Relaxed structures: Fm-3m Ni(111) on Fd-3m C(111)

1 cell of Ni(111) on 1 of C(111), with [1-10] along [10-1]; the film is strained by +2.6% and +2.6% in the plane and −2.9% along its normal. The learned potential PET-MAD placed the film on the substrate, for up to three pairs of terminations. DFT then relaxed up to 6 Å on each side of the interface, with the rest of the substrate held and the rest of the film rigid, and the same atoms of each slab alone.

The interface (C14HNi6), relaxed in r2SCAN+rVV10:
21
Lattice="2.5165 0 0 -1.2582 2.1793 0 0 0 40.32" pbc="T T F"
H 1.26 0.726 7.381
C 1.259 0.726 8.481
C 0.001 1.452 8.965
C 0 1.452 10.507
C -1.258 2.179 11.019
C 0 0 12.557
C 1.258 0.726 13.071
C 1.258 0.726 14.612
C 0 1.453 15.125
C 0 1.453 16.666
C 0 0 17.18
C -0.001 0.001 18.723
C 1.257 0.728 19.226
C 1.257 0.729 20.802
C -0.002 1.455 21.266
Ni -0.003 1.453 23.198
Ni 1.255 0.727 25.179
Ni -1.257 2.177 27.141
Ni 0.009 1.446 29.114
Ni 1.267 0.719 31.06
Ni -1.249 2.172 33.006

The strained slab of Fm-3m Ni(111) alone (Ni6), relaxed in r2SCAN+rVV10:
6
Lattice="2.5165 0 0 -1.2582 2.1793 0 0 0 23.04" pbc="T T F"
Ni -0.004 1.455 6.621
Ni 1.255 0.729 8.562
Ni 2.516 0 10.522
Ni -0.003 1.455 12.493
Ni 1.255 0.728 14.439
Ni 2.513 0.002 16.384
